Relaxed structures from a DFT study of an adlayer of NO on Ru/Si-terminated CsCl-type RuSi(110)

They can include metastable forms and reference structures, such as a clean host or a free molecule. Learned potentials proposed many of the starting structures, and made any amorphous part.

A slab (N9O9Ru32Si32), relaxed in rev-vdW-DF2 with the first 32 atoms held:
82
Lattice="10.1525 0 0 -3.3842 9.5719 0 0 0 22.5" pbc="T T F"
Ru 0.846 1.196 6
Si 3.384 1.196 6
Ru 5.922 1.196 6
Si 8.46 1.196 6
Si 0 3.59 6
Ru 2.538 3.59 6
Si 5.076 3.59 6
Ru 7.614 3.59 6
Ru -0.846 5.982 6
Si 1.692 5.982 6
Ru 4.23 5.982 6
Si 6.768 5.982 6
Si -1.692 8.375 6
Ru 0.846 8.375 6
Si 3.384 8.375 6
Ru 5.922 8.375 6
Si 0 0 8.072
Ru 2.538 0 8.072
Si 5.076 0 8.072
Ru 7.614 0 8.072
Ru -0.846 2.393 8.072
Si 1.692 2.393 8.072
Ru 4.23 2.393 8.072
Si 6.768 2.393 8.072
Si -1.692 4.786 8.072
Ru 0.846 4.786 8.072
Si 3.384 4.786 8.072
Ru 5.922 4.786 8.072
Ru -2.538 7.179 8.072
Si 0 7.179 8.072
Ru 2.538 7.179 8.072
Si 5.076 7.179 8.072
Ru 0.844 1.167 10.093
Si 3.375 1.165 10.126
Si 8.486 1.221 10.15
Si -0.007 3.573 10.112
Ru 2.548 3.59 10.132
Si 5.075 3.613 10.116
Ru -0.861 5.982 10.136
Si 1.705 5.999 10.118
Ru 4.246 5.991 10.139
Si 6.767 5.981 10.111
Ru 0.839 8.388 10.101
Si 3.376 8.356 10.134
Ru 5.935 1.212 10.181
Ru 7.596 3.594 10.167
Si -1.669 8.412 10.153
Ru 5.932 8.358 10.193
Ru 2.562 0.03 12.126
Ru -0.769 2.447 12.089
Ru 2.516 7.201 12.079
Si 5.112 0.04 12.191
Si 10.11 0.042 12.16
Si 1.761 2.392 12.16
Ru 0.854 4.794 12.242
Ru 5.947 4.88 12.233
Si 0.016 7.175 12.17
Si 6.831 2.414 12.286
Ru 4.218 2.474 12.323
Si 8.428 4.794 12.308
Si 5.001 7.139 12.335
Ru 4.232 9.562 12.341
Si 3.369 4.826 12.381
Ru -2.409 7.177 12.356
N 1.032 0.439 13.54
O 0.873 1.948 13.599
N 8.538 3.529 13.615
O 0.86 7.672 13.624
N 0.68 9.17 13.576
N 3.781 6.818 13.674
O 7.31 2.81 13.914
N 6.024 4.942 14.039
O 3.55 5.429 14.005
N 7.646 0.003 14.143
N 4.221 2.397 14.127
N 0.808 4.797 14.054
N -2.297 7.352 14.151
O 0.826 4.842 15.203
O 6.141 5.13 15.172
O 7.677 0.027 15.293
O 4.157 2.425 15.28
O -2.016 7.416 15.272

A slab (N9O9Ru32Si32), relaxed in rev-vdW-DF2 with the first 32 atoms held:
82
Lattice="10.1525 0 0 -3.3842 9.5719 0 0 0 22.5" pbc="T T F"
Ru 0.846 1.196 6
Si 3.384 1.196 6
Ru 5.922 1.196 6
Si 8.46 1.196 6
Si 0 3.59 6
Ru 2.538 3.59 6
Si 5.076 3.59 6
Ru 7.614 3.59 6
Ru -0.846 5.982 6
Si 1.692 5.982 6
Ru 4.23 5.982 6
Si 6.768 5.982 6
Si -1.692 8.375 6
Ru 0.846 8.375 6
Si 3.384 8.375 6
Ru 5.922 8.375 6
Si 0 0 8.072
Ru 2.538 0 8.072
Si 5.076 0 8.072
Ru 7.614 0 8.072
Ru -0.846 2.393 8.072
Si 1.692 2.393 8.072
Ru 4.23 2.393 8.072
Si 6.768 2.393 8.072
Si -1.692 4.786 8.072
Ru 0.846 4.786 8.072
Si 3.384 4.786 8.072
Ru 5.922 4.786 8.072
Ru -2.538 7.179 8.072
Si 0 7.179 8.072
Ru 2.538 7.179 8.072
Si 5.076 7.179 8.072
Si 3.375 1.153 10.135
Si 8.45 1.216 10.125
Si -0.024 3.599 10.119
Si 5.061 3.567 10.086
Ru 7.569 3.614 10.14
Si 1.716 5.973 10.119
Ru 4.275 5.958 10.14
Si 6.783 6.005 10.086
Si -1.683 8.419 10.135
Si 3.395 8.356 10.125
Ru 5.912 1.17 10.185
Ru 0.762 1.259 10.229
Ru 2.539 3.575 10.169
Ru -0.847 5.997 10.169
Ru 0.93 8.313 10.229
Ru 5.932 8.402 10.185
Ru 2.538 0 12.099
Si 6.692 2.403 12.091
Si 3.421 4.722 12.093
Si 8.424 4.85 12.094
Si 5.152 7.169 12.091
Si -0.008 0.111 12.292
Si 1.692 2.402 12.28
Ru 0.846 4.786 12.313
Si 0 7.17 12.28
Si 1.7 9.461 12.292
Ru 7.614 0 12.386
Ru 4.223 2.384 12.361
Ru 9.034 2.544 12.399
Ru 5.923 4.786 12.399
Ru 2.811 7.028 12.4
Ru -2.532 7.189 12.361
N 1.154 0.451 13.646
N 0.538 9.121 13.646
O 1.315 1.876 13.881
O 0.376 7.696 13.881
N 0.846 4.787 14.127
N 7.613 0.001 14.193
N 4.146 2.251 14.164
N 8.923 2.648 14.195
N 5.923 4.785 14.194
N 2.922 6.924 14.196
N -2.454 7.321 14.164
O 4.064 2.26 15.317
O 8.6 2.859 15.297
O 0.845 4.787 15.292
O 3.246 6.713 15.298
O -2.374 7.313 15.318
O 7.61 0.001 15.36
O 5.925 4.783 15.365

A slab (N9O9Ru32Si32), relaxed in rev-vdW-DF2 with the first 32 atoms held:
82
Lattice="10.1525 0 0 -3.3842 9.5719 0 0 0 22.5" pbc="T T F"
Ru 0.846 1.196 6
Si 3.384 1.196 6
Ru 5.922 1.196 6
Si 8.46 1.196 6
Si 0 3.59 6
Ru 2.538 3.59 6
Si 5.076 3.59 6
Ru 7.614 3.59 6
Ru -0.846 5.982 6
Si 1.692 5.982 6
Ru 4.23 5.982 6
Si 6.768 5.982 6
Si -1.692 8.375 6
Ru 0.846 8.375 6
Si 3.384 8.375 6
Ru 5.922 8.375 6
Si 0 0 8.072
Ru 2.538 0 8.072
Si 5.076 0 8.072
Ru 7.614 0 8.072
Ru -0.846 2.393 8.072
Si 1.692 2.393 8.072
Ru 4.23 2.393 8.072
Si 6.768 2.393 8.072
Si -1.692 4.786 8.072
Ru 0.846 4.786 8.072
Si 3.384 4.786 8.072
Ru 5.922 4.786 8.072
Ru -2.538 7.179 8.072
Si 0 7.179 8.072
Ru 2.538 7.179 8.072
Si 5.076 7.179 8.072
Si 3.393 1.149 10.123
Ru 0.836 1.193 10.092
Si -0.02 3.585 10.109
Ru 2.55 3.587 10.139
Si 5.08 3.588 10.118
Si 1.689 5.98 10.111
Ru 4.236 5.994 10.103
Si 6.774 5.99 10.104
Si -1.662 8.416 10.138
Si 3.384 8.38 10.109
Ru 5.931 8.4 10.149
Ru 5.932 1.191 10.224
Si 8.484 1.248 10.157
Ru 7.548 3.625 10.234
Ru -0.858 5.986 10.183
Ru 0.922 8.331 10.23
Ru 2.541 0.03 12.103
Ru -0.778 2.505 12.101
Si 3.356 4.776 12.075
Si 5.119 7.227 12.062
Si -0.018 0.083 12.161
Si 1.746 2.369 12.163
Ru 4.199 2.426 12.348
Si 6.8 2.39 12.283
Ru 0.892 4.83 12.29
Si 8.352 4.841 12.286
Ru -2.518 7.201 12.33
Si 0.007 7.16 12.289
Si 1.689 9.497 12.311
Ru 7.692 0.034 12.381
Ru 5.755 4.956 12.369
Ru 2.772 7.127 12.369
N 1.021 0.464 13.563
O 0.865 1.983 13.614
N 8.479 3.608 13.606
N 0.506 9.159 13.662
O 7.218 2.923 13.878
O 0.335 7.743 13.892
N 0.831 4.746 14.1
N -2.476 7.353 14.133
N 7.858 0.168 14.169
N 4.147 2.339 14.15
N 5.676 5.031 14.16
N 2.858 7.112 14.16
O 8.065 0.31 15.3
O 4.047 2.364 15.302
O 0.892 4.799 15.255
O 5.502 5.204 15.3
O 3.066 7.106 15.306
O -2.399 7.347 15.286

A slab (N10O10Ru32Si32), relaxed in rev-vdW-DF2 with the first 32 atoms held:
84
Lattice="10.1525 0 0 -3.3842 9.5719 0 0 0 22.5" pbc="T T F"
Ru 0.846 1.196 6
Si 3.384 1.196 6
Ru 5.922 1.196 6
Si 8.46 1.196 6
Si 0 3.59 6
Ru 2.538 3.59 6
Si 5.076 3.59 6
Ru 7.614 3.59 6
Ru -0.846 5.982 6
Si 1.692 5.982 6
Ru 4.23 5.982 6
Si 6.768 5.982 6
Si -1.692 8.375 6
Ru 0.846 8.375 6
Si 3.384 8.375 6
Ru 5.922 8.375 6
Si 0 0 8.072
Ru 2.538 0 8.072
Si 5.076 0 8.072
Ru 7.614 0 8.072
Ru -0.846 2.393 8.072
Si 1.692 2.393 8.072
Ru 4.23 2.393 8.072
Si 6.768 2.393 8.072
Si -1.692 4.786 8.072
Ru 0.846 4.786 8.072
Si 3.384 4.786 8.072
Ru 5.922 4.786 8.072
Ru -2.538 7.179 8.072
Si 0 7.179 8.072
Ru 2.538 7.179 8.072
Si 5.076 7.179 8.072
Si 3.384 1.165 10.132
Ru 5.884 1.22 10.14
Si 8.441 1.221 10.108
Si 0.031 3.596 10.108
Ru 2.587 3.561 10.14
Si 5.082 3.613 10.126
Si 6.725 5.98 10.128
Ru 0.883 8.341 10.149
Si -1.652 8.376 10.13
Si 3.392 8.41 10.133
Ru 0.933 1.121 10.177
Ru 7.523 3.668 10.167
Ru -0.796 5.938 10.193
Si 1.669 5.939 10.157
Ru 4.191 6.017 10.153
Ru 5.867 8.418 10.18
Ru -0.834 2.431 11.968
Si 3.414 4.78 12.096
Ru -2.53 7.165 12.054
Si 1.704 9.56 12.105
Si 1.703 2.26 12.212
Si 6.789 2.528 12.206
Si -0.003 0.086 12.314
Si -0.01 7.056 12.253
Si 5.032 7.293 12.252
Ru 7.463 0.175 12.356
Ru 4.255 2.377 12.41
Ru 1.111 4.59 12.444
Si 8.44 4.79 12.376
Ru 5.722 4.979 12.424
Ru 2.543 7.194 12.417
Ru -0.638 9.379 12.408
N 6.324 8.159 13.381
N 0.606 1.382 13.471
N 7.878 3.397 13.485
N -0.815 5.954 13.618
O 7.223 7.492 14.084
N 7.581 0.261 14.16
N 4.293 2.362 14.207
N 1.268 4.36 14.234
N 5.661 5.14 14.241
N 2.52 7.184 14.215
N -0.585 9.238 14.229
O 0.494 1.504 14.72
O 7.987 3.207 14.723
O -0.87 6.065 14.837
O 7.539 0.182 15.314
O 1.667 4.269 15.32
O 5.218 5.428 15.28
O -0.148 8.993 15.279
O 4.382 2.317 15.367
O 2.569 7.195 15.378

A slab (N10O10Ru32Si32), relaxed in rev-vdW-DF2 with the first 32 atoms held:
84
Lattice="10.1525 0 0 -3.3842 9.5719 0 0 0 22.5" pbc="T T F"
Ru 0.846 1.196 6
Si 3.384 1.196 6
Ru 5.922 1.196 6
Si 8.46 1.196 6
Si 0 3.59 6
Ru 2.538 3.59 6
Si 5.076 3.59 6
Ru 7.614 3.59 6
Ru -0.846 5.982 6
Si 1.692 5.982 6
Ru 4.23 5.982 6
Si 6.768 5.982 6
Si -1.692 8.375 6
Ru 0.846 8.375 6
Si 3.384 8.375 6
Ru 5.922 8.375 6
Si 0 0 8.072
Ru 2.538 0 8.072
Si 5.076 0 8.072
Ru 7.614 0 8.072
Ru -0.846 2.393 8.072
Si 1.692 2.393 8.072
Ru 4.23 2.393 8.072
Si 6.768 2.393 8.072
Si -1.692 4.786 8.072
Ru 0.846 4.786 8.072
Si 3.384 4.786 8.072
Ru 5.922 4.786 8.072
Ru -2.538 7.179 8.072
Si 0 7.179 8.072
Ru 2.538 7.179 8.072
Si 5.076 7.179 8.072
Ru 0.867 1.134 10.104
Si 3.361 1.213 10.086
Si 8.456 1.187 10.14
Si 0.005 3.592 10.143
Si 5.047 3.6 10.089
Ru 4.251 5.92 10.104
Si 1.687 5.973 10.14
Si 6.745 5.999 10.086
Si -1.721 8.386 10.089
Si 3.389 8.378 10.143
Ru 5.943 1.248 10.194
Ru 2.522 3.543 10.191
Ru 7.592 3.67 10.187
Ru -0.826 6.034 10.194
Ru 5.907 8.329 10.191
Ru 0.824 8.456 10.187
Si -0.01 0.093 12.132
Ru -0.773 2.375 12.075
Si 6.66 2.515 12.126
Si 3.374 4.879 12.132
Ru 2.612 7.161 12.075
Si -0.108 7.301 12.127
Si 4.992 0.093 12.171
Si 8.376 4.879 12.171
Si 1.633 2.329 12.288
Ru 0.885 4.78 12.291
Si 5.018 7.115 12.288
Ru 4.269 9.566 12.291
Ru 2.458 0.031 12.425
Ru 4.176 2.404 12.388
Ru 5.842 4.817 12.425
Ru 7.56 7.19 12.388
N 7.161 1.494 13.548
N 0.392 6.28 13.548
N -1.286 3.772 13.561
N 2.098 8.558 13.561
N 1.393 3.437 13.747
N 4.777 8.223 13.747
N 2.455 0.042 14.233
N 4.183 2.422 14.195
N 5.84 4.829 14.234
N 7.567 7.208 14.195
O 7.182 1.62 14.759
O -1.298 3.814 14.777
O 0.414 6.406 14.759
O 2.086 8.6 14.777
O 1.247 3.445 14.946
O 4.631 8.231 14.946
O 2.308 0.132 15.384
O 4.143 2.449 15.356
O 5.693 4.919 15.384
O 7.527 7.234 15.356

A slab (N10O10Ru32Si32), relaxed in rev-vdW-DF2 with the first 32 atoms held:
84
Lattice="10.1525 0 0 -3.3842 9.5719 0 0 0 22.5" pbc="T T F"
Ru 0.846 1.196 6
Si 3.384 1.196 6
Ru 5.922 1.196 6
Si 8.46 1.196 6
Si 0 3.59 6
Ru 2.538 3.59 6
Si 5.076 3.59 6
Ru 7.614 3.59 6
Ru -0.846 5.982 6
Si 1.692 5.982 6
Ru 4.23 5.982 6
Si 6.768 5.982 6
Si -1.692 8.375 6
Ru 0.846 8.375 6
Si 3.384 8.375 6
Ru 5.922 8.375 6
Si 0 0 8.072
Ru 2.538 0 8.072
Si 5.076 0 8.072
Ru 7.614 0 8.072
Ru -0.846 2.393 8.072
Si 1.692 2.393 8.072
Ru 4.23 2.393 8.072
Si 6.768 2.393 8.072
Si -1.692 4.786 8.072
Ru 0.846 4.786 8.072
Si 3.384 4.786 8.072
Ru 5.922 4.786 8.072
Ru -2.538 7.179 8.072
Si 0 7.179 8.072
Ru 2.538 7.179 8.072
Si 5.076 7.179 8.072
Si 3.381 1.163 10.146
Si 8.425 1.214 10.121
Si 0.034 3.571 10.12
Si 5.079 3.622 10.147
Si 1.689 5.949 10.148
Si 6.733 6 10.121
Si -1.658 8.357 10.121
Si 3.387 8.408 10.146
Ru 0.938 1.124 10.172
Ru 5.878 1.221 10.153
Ru 2.583 3.564 10.153
Ru 7.521 3.661 10.173
Ru -0.754 5.91 10.173
Ru 4.185 6.007 10.153
Ru 0.891 8.35 10.153
Ru 5.83 8.447 10.172
Ru -0.846 2.393 11.985
Ru -2.539 7.178 11.985
Si 5.076 0 12.131
Si 3.384 4.786 12.131
Si 1.684 2.26 12.242
Si 6.778 2.526 12.245
Si -0.008 7.046 12.245
Si 5.085 7.312 12.243
Si 0 0 12.266
Si -1.692 4.786 12.266
Ru 7.419 0.185 12.418
Ru 4.23 2.393 12.43
Ru 1.04 4.599 12.418
Ru 5.727 4.971 12.418
Ru 2.538 7.178 12.431
Ru -0.652 9.386 12.417
N 0.511 1.369 13.458
N 7.951 3.418 13.462
N -1.184 6.155 13.461
N 6.258 8.204 13.46
N 7.415 0.348 14.236
N 4.233 2.391 14.225
N 1.046 4.438 14.235
N 5.72 5.135 14.235
N 2.539 7.182 14.226
N -0.647 9.224 14.235
O 0.345 1.45 14.698
O 8.117 3.339 14.701
O -1.353 6.235 14.7
O 6.421 8.125 14.7
O 7.015 0.559 15.306
O 1.449 4.239 15.307
O 5.321 5.342 15.307
O -0.245 9.015 15.305
O 4.241 2.39 15.388
O 2.535 7.185 15.389

A slab (N12O12Ru32Si32), relaxed in rev-vdW-DF2 with the first 32 atoms held:
88
Lattice="10.1525 0 0 -3.3842 9.5719 0 0 0 22.5" pbc="T T F"
Ru 0.846 1.196 6
Si 3.384 1.196 6
Ru 5.922 1.196 6
Si 8.46 1.196 6
Si 0 3.59 6
Ru 2.538 3.59 6
Si 5.076 3.59 6
Ru 7.614 3.59 6
Ru -0.846 5.982 6
Si 1.692 5.982 6
Ru 4.23 5.982 6
Si 6.768 5.982 6
Si -1.692 8.375 6
Ru 0.846 8.375 6
Si 3.384 8.375 6
Ru 5.922 8.375 6
Si 0 0 8.072
Ru 2.538 0 8.072
Si 5.076 0 8.072
Ru 7.614 0 8.072
Ru -0.846 2.393 8.072
Si 1.692 2.393 8.072
Ru 4.23 2.393 8.072
Si 6.768 2.393 8.072
Si -1.692 4.786 8.072
Ru 0.846 4.786 8.072
Si 3.384 4.786 8.072
Ru 5.922 4.786 8.072
Ru -2.538 7.179 8.072
Si 0 7.179 8.072
Ru 2.538 7.179 8.072
Si 5.076 7.179 8.072
Si 3.383 1.195 10.074
Si 8.461 1.196 10.136
Si 0 3.589 10.136
Si 5.075 3.588 10.075
Si 1.693 5.981 10.136
Si 6.768 5.981 10.074
Si -1.692 8.374 10.074
Si 3.385 8.374 10.136
Ru 0.828 1.13 10.178
Ru 5.94 1.26 10.178
Ru 2.52 3.524 10.178
Ru 7.633 3.653 10.179
Ru 4.212 5.917 10.179
Ru -0.828 6.045 10.178
Ru 5.904 8.309 10.178
Ru 0.864 8.439 10.178
Ru 7.616 0 12.221
Si 5.028 0.078 12.157
Si 1.74 2.312 12.159
Ru -0.845 2.392 12.222
Si 6.719 2.471 12.158
Si 3.433 4.705 12.159
Ru 0.847 4.784 12.222
Si 8.411 4.864 12.158
Si 5.125 7.099 12.159
Ru 2.539 7.178 12.222
Si -0.049 7.257 12.158
Si -3.336 9.491 12.159
Ru 4.231 2.392 12.391
Ru 5.923 4.785 12.392
Ru -2.538 7.177 12.392
Ru -0.846 9.571 12.392
N -0.321 0.971 13.605
N 7.098 1.424 13.603
N 1.371 3.364 13.606
N 8.791 3.817 13.603
N 3.063 5.757 13.605
N 0.329 6.209 13.603
N 4.755 8.15 13.604
N 2.021 8.603 13.602
N 4.232 2.387 14.203
N 5.924 4.781 14.203
N -2.537 7.176 14.204
N -0.845 9.568 14.204
O 9.774 0.933 14.815
O 7.161 1.465 14.813
O 1.313 3.326 14.816
O -1.3 3.858 14.813
O 3.006 5.72 14.815
O 0.391 6.251 14.813
O 4.697 8.112 14.814
O 2.082 8.645 14.812
O 4.235 2.385 15.364
O 5.926 4.779 15.365
O -2.536 7.173 15.365
O -0.844 9.566 15.365

A slab (N12O12Ru32Si32), relaxed in rev-vdW-DF2 with the first 32 atoms held:
88
Lattice="10.1525 0 0 -3.3842 9.5719 0 0 0 22.5" pbc="T T F"
Ru 0.846 1.196 6
Si 3.384 1.196 6
Ru 5.922 1.196 6
Si 8.46 1.196 6
Si 0 3.59 6
Ru 2.538 3.59 6
Si 5.076 3.59 6
Ru 7.614 3.59 6
Ru -0.846 5.982 6
Si 1.692 5.982 6
Ru 4.23 5.982 6
Si 6.768 5.982 6
Si -1.692 8.375 6
Ru 0.846 8.375 6
Si 3.384 8.375 6
Ru 5.922 8.375 6
Si 0 0 8.072
Ru 2.538 0 8.072
Si 5.076 0 8.072
Ru 7.614 0 8.072
Ru -0.846 2.393 8.072
Si 1.692 2.393 8.072
Ru 4.23 2.393 8.072
Si 6.768 2.393 8.072
Si -1.692 4.786 8.072
Ru 0.846 4.786 8.072
Si 3.384 4.786 8.072
Ru 5.922 4.786 8.072
Ru -2.538 7.179 8.072
Si 0 7.179 8.072
Ru 2.538 7.179 8.072
Si 5.076 7.179 8.072
Ru 0.822 1.214 10.12
Si 3.402 1.184 10.141
Si 8.417 1.228 10.084
Si -0.044 3.621 10.084
Ru 2.514 3.607 10.12
Si 5.094 3.577 10.141
Si 1.648 6.013 10.084
Ru 4.207 6 10.12
Si 6.786 5.97 10.141
Si -1.674 8.363 10.141
Si 3.34 8.406 10.084
Ru 5.899 8.392 10.12
Ru 5.96 1.169 10.206
Ru 7.652 3.563 10.206
Ru -0.809 5.956 10.205
Ru 0.883 8.349 10.205
Si 10.021 0.093 12.022
Si 1.561 2.486 12.022
Si 3.253 4.879 12.022
Si 4.944 7.272 12.022
Ru 4.256 2.375 12.155
Ru 5.949 4.767 12.155
Ru -2.511 7.161 12.155
Ru -0.819 9.554 12.155
Ru -0.803 2.364 12.398
Si 6.77 2.392 12.418
Si -1.69 4.784 12.419
Ru 0.889 4.756 12.398
Ru 2.58 7.15 12.398
Si 0.002 7.177 12.418
Ru 4.273 9.542 12.399
Si 1.694 9.57 12.417
N 2.519 1.808 13.341
N 4.211 4.202 13.341
N 5.903 6.594 13.339
N -2.557 8.987 13.34
N 5.56 1.451 13.681
N 7.253 3.844 13.683
N -1.209 6.237 13.681
N 0.484 8.629 13.682
N -0.651 2.256 14.201
N 1.04 4.649 14.201
N 2.734 7.041 14.201
N 4.425 9.435 14.201
O 2.409 1.886 14.577
O 4.101 4.279 14.577
O 5.791 6.673 14.576
O -2.667 9.066 14.577
O 5.381 1.577 14.894
O 7.072 3.971 14.895
O -1.389 6.364 14.894
O 0.305 8.756 14.895
O -0.684 2.279 15.356
O 1.008 4.672 15.356
O 2.701 7.065 15.356
O 4.393 9.458 15.356

A slab (N12O12Ru32Si32), relaxed in rev-vdW-DF2 with the first 32 atoms held:
88
Lattice="10.1525 0 0 -3.3842 9.5719 0 0 0 22.5" pbc="T T F"
Ru 0.846 1.196 6
Si 3.384 1.196 6
Ru 5.922 1.196 6
Si 8.46 1.196 6
Si 0 3.59 6
Ru 2.538 3.59 6
Si 5.076 3.59 6
Ru 7.614 3.59 6
Ru -0.846 5.982 6
Si 1.692 5.982 6
Ru 4.23 5.982 6
Si 6.768 5.982 6
Si -1.692 8.375 6
Ru 0.846 8.375 6
Si 3.384 8.375 6
Ru 5.922 8.375 6
Si 0 0 8.072
Ru 2.538 0 8.072
Si 5.076 0 8.072
Ru 7.614 0 8.072
Ru -0.846 2.393 8.072
Si 1.692 2.393 8.072
Ru 4.23 2.393 8.072
Si 6.768 2.393 8.072
Si -1.692 4.786 8.072
Ru 0.846 4.786 8.072
Si 3.384 4.786 8.072
Ru 5.922 4.786 8.072
Ru -2.538 7.179 8.072
Si 0 7.179 8.072
Ru 2.538 7.179 8.072
Si 5.076 7.179 8.072
Si 8.444 1.191 10.071
Ru 0.825 1.282 10.149
Si -0.002 3.598 10.071
Si 5.089 3.584 10.131
Si 1.703 6.001 10.096
Ru 4.275 6.033 10.144
Si 6.78 5.979 10.142
Si -1.701 8.369 10.111
Si 3.365 8.371 10.1
Ru 5.904 1.13 10.196
Si 3.383 1.2 10.167
Ru 7.606 3.522 10.178
Ru 2.557 3.651 10.171
Ru -0.861 5.911 10.158
Ru 0.834 8.317 10.166
Ru 5.944 8.428 10.185
Ru 2.491 0.004 12.108
Si 10.097 0.09 12.133
Si 1.637 2.482 12.123
Si 0.005 7.159 12.135
Si 6.821 2.301 12.159
Ru 4.26 2.446 12.235
Si -1.63 4.725 12.173
Si 3.392 4.844 12.166
Ru 5.952 4.787 12.215
Ru -2.478 7.176 12.232
Si 5.044 7.233 12.169
Si 1.667 9.388 12.343
Ru -0.841 2.403 12.395
Ru 0.852 4.814 12.359
Ru 2.66 7.099 12.358
Ru 4.234 9.562 12.402
N 2.073 1.439 13.536
N 0.395 8.395 13.452
N 4.899 1.135 13.633
N 6.519 3.392 13.607
N 3.727 3.83 13.633
N -1.923 5.805 13.639
N 5.54 6.243 13.61
N -2.917 8.653 13.555
N -0.814 2.391 14.201
N 0.863 4.83 14.17
N 2.703 7.02 14.204
N 4.254 9.538 14.209
O 2.13 1.46 14.749
O 0.292 8.318 14.702
O 4.844 1.146 14.836
O 6.44 3.354 14.815
O 3.8 3.846 14.842
O -2.032 5.759 14.84
O 5.661 6.282 14.817
O -2.861 8.73 14.768
O 0.825 4.822 15.329
O 3.047 6.777 15.288
O -0.801 2.392 15.361
O 4.259 9.528 15.369

A slab (N13O13Ru32Si32), relaxed in rev-vdW-DF2 with the first 32 atoms held:
90
Lattice="10.1525 0 0 -3.3842 9.5719 0 0 0 22.5" pbc="T T F"
Ru 0.846 1.196 6
Si 3.384 1.196 6
Ru 5.922 1.196 6
Si 8.46 1.196 6
Si 0 3.59 6
Ru 2.538 3.59 6
Si 5.076 3.59 6
Ru 7.614 3.59 6
Ru -0.846 5.982 6
Si 1.692 5.982 6
Ru 4.23 5.982 6
Si 6.768 5.982 6
Si -1.692 8.375 6
Ru 0.846 8.375 6
Si 3.384 8.375 6
Ru 5.922 8.375 6
Si 0 0 8.072
Ru 2.538 0 8.072
Si 5.076 0 8.072
Ru 7.614 0 8.072
Ru -0.846 2.393 8.072
Si 1.692 2.393 8.072
Ru 4.23 2.393 8.072
Si 6.768 2.393 8.072
Si -1.692 4.786 8.072
Ru 0.846 4.786 8.072
Si 3.384 4.786 8.072
Ru 5.922 4.786 8.072
Ru -2.538 7.179 8.072
Si 0 7.179 8.072
Ru 2.538 7.179 8.072
Si 5.076 7.179 8.072
Si 8.433 1.23 10.072
Si -0.035 3.618 10.076
Ru 2.519 3.572 10.148
Si 1.612 6.038 10.093
Ru 4.16 6.007 10.13
Si 6.776 5.984 10.138
Ru 0.888 8.383 10.126
Si 3.324 8.423 10.07
Ru 5.876 8.396 10.135
Si 3.41 1.149 10.186
Ru 0.857 1.162 10.161
Ru 5.967 1.197 10.201
Si 5.07 3.56 10.151
Ru 7.655 3.57 10.197
Ru -0.827 5.95 10.155
Si -1.63 8.351 10.178
Si 1.559 2.464 12.041
Si 3.208 4.907 12.007
Si 4.87 7.308 11.999
Si 9.998 0.06 12.063
Ru 5.912 4.774 12.121
Ru -2.516 7.149 12.136
Ru 4.281 2.34 12.234
Ru -0.751 9.442 12.245
Si 6.831 2.437 12.322
Ru -0.801 2.332 12.407
Ru 0.853 4.775 12.387
Si 8.457 4.785 12.358
Ru 2.471 7.198 12.392
Ru 4.177 9.563 12.418
Si 1.646 9.552 12.487
Si -0.088 7.101 12.833
N 4.165 4.229 13.318
N 5.849 6.628 13.29
N 2.529 1.823 13.366
N -2.529 8.981 13.364
N 7.266 3.946 13.575
N 5.772 1.955 13.769
N -1.435 6.066 13.755
N -0.672 2.245 14.208
N 1.005 4.635 14.196
N 2.774 7.019 14.191
N 4.319 9.48 14.222
N 0.952 9.312 14.356
O 5.725 6.724 14.526
N 0.317 7.825 14.535
O 2.385 1.945 14.601
O 4.041 4.34 14.555
O -2.633 9.002 14.608
O 7.123 4.056 14.797
O 5.751 2.272 14.933
O -1.848 6.073 14.923
O 0.919 4.672 15.349
O 2.841 6.995 15.346
O 4.223 0.38 15.356
O -0.635 2.187 15.362
O 4.218 9.533 15.374
O -0.015 7.595 15.659

A slab (N13O13Ru32Si32), relaxed in rev-vdW-DF2 with the first 32 atoms held:
90
Lattice="10.1525 0 0 -3.3842 9.5719 0 0 0 22.5" pbc="T T F"
Ru 0.846 1.196 6
Si 3.384 1.196 6
Ru 5.922 1.196 6
Si 8.46 1.196 6
Si 0 3.59 6
Ru 2.538 3.59 6
Si 5.076 3.59 6
Ru 7.614 3.59 6
Ru -0.846 5.982 6
Si 1.692 5.982 6
Ru 4.23 5.982 6
Si 6.768 5.982 6
Si -1.692 8.375 6
Ru 0.846 8.375 6
Si 3.384 8.375 6
Ru 5.922 8.375 6
Si 0 0 8.072
Ru 2.538 0 8.072
Si 5.076 0 8.072
Ru 7.614 0 8.072
Ru -0.846 2.393 8.072
Si 1.692 2.393 8.072
Ru 4.23 2.393 8.072
Si 6.768 2.393 8.072
Si -1.692 4.786 8.072
Ru 0.846 4.786 8.072
Si 3.384 4.786 8.072
Ru 5.922 4.786 8.072
Ru -2.538 7.179 8.072
Si 0 7.179 8.072
Ru 2.538 7.179 8.072
Si 5.076 7.179 8.072
Si 3.388 1.229 10.092
Si 8.477 1.171 10.11
Si -0.002 3.578 10.093
Ru 2.506 3.575 10.126
Si 5.046 3.597 10.133
Ru 7.601 3.597 10.108
Si 6.745 5.974 10.068
Ru 0.88 8.379 10.14
Si 3.392 8.376 10.12
Ru 0.853 1.167 10.212
Ru 5.945 1.208 10.2
Ru -0.846 5.953 10.165
Si 1.667 5.978 10.191
Ru 4.21 5.977 10.187
Si -1.696 8.373 10.165
Ru 5.935 8.369 10.153
Si -0.068 7.26 12.007
Si 3.125 4.848 12.123
Si 5.209 0.14 12.243
Ru 2.866 0.212 12.244
Ru 9.175 2.312 12.203
Si 6.758 2.414 12.173
Ru 0.705 4.554 12.237
Si 8.377 4.683 12.165
Ru 7.482 6.911 12.199
Si 5.108 7.176 12.16
Si 1.652 2.332 12.349
Ru 4.138 2.635 12.322
Ru 5.917 4.656 12.276
Ru 2.622 7.456 12.296
Si -3.214 9.497 12.265
Ru 4.438 9.503 12.345
N 0.906 6.447 13.273
N -1.109 8.016 13.316
N 3.381 5.934 13.519
N 6.021 1.337 13.576
N -0.804 3.989 13.578
N 7.383 5.427 13.633
O 4.772 6.239 13.611
N 6.481 8.295 13.584
N 0.933 1.072 13.666
N 1.872 3.504 13.746
N 3.496 1.226 13.812
N 8.597 1.182 13.77
N 4.956 3.681 13.796
N 3.381 8.507 13.835
O 0.805 6.527 14.512
O -0.985 7.901 14.544
O 6.055 1.391 14.804
O -0.848 4.014 14.798
O 7.467 5.407 14.839
O 6.513 8.207 14.796
O 0.964 1.006 14.877
O 8.571 1.248 14.945
O 1.826 3.607 14.943
O 3.473 1.177 14.987
O 4.99 3.68 14.971
O 3.374 8.5 15.008
